Relaxed surfaces of AlN (Fm-3m)

Miller indices refer to the conventional cell with roughly a = 4.0 Å. A slab's termination, or an adsorbate's site, needn't be the most stable one. Unless it was free, the lattice is the bulk crystal's, which may come from another functional.

A (100) slab (8 Al and 8 N atoms), relaxed in r2SCAN+rVV10:
16
Lattice="2.8521 0 0 0 2.8521 0 0 0 28.0374" pbc="T T F"
N 1.426 1.426 6.918
Al 0 0 6.988
N 0 0 8.98
Al 1.426 1.426 8.969
Al 0 0 10.994
N 1.426 1.426 10.992
N 0 0 13.01
Al 1.426 1.426 13.01
Al 0 0 15.027
N 1.426 1.426 15.027
N 0 0 17.045
Al 1.426 1.426 17.043
Al 0 0 19.068
N 1.426 1.426 19.057
Al 1.426 1.426 21.05
N 0 0 21.119
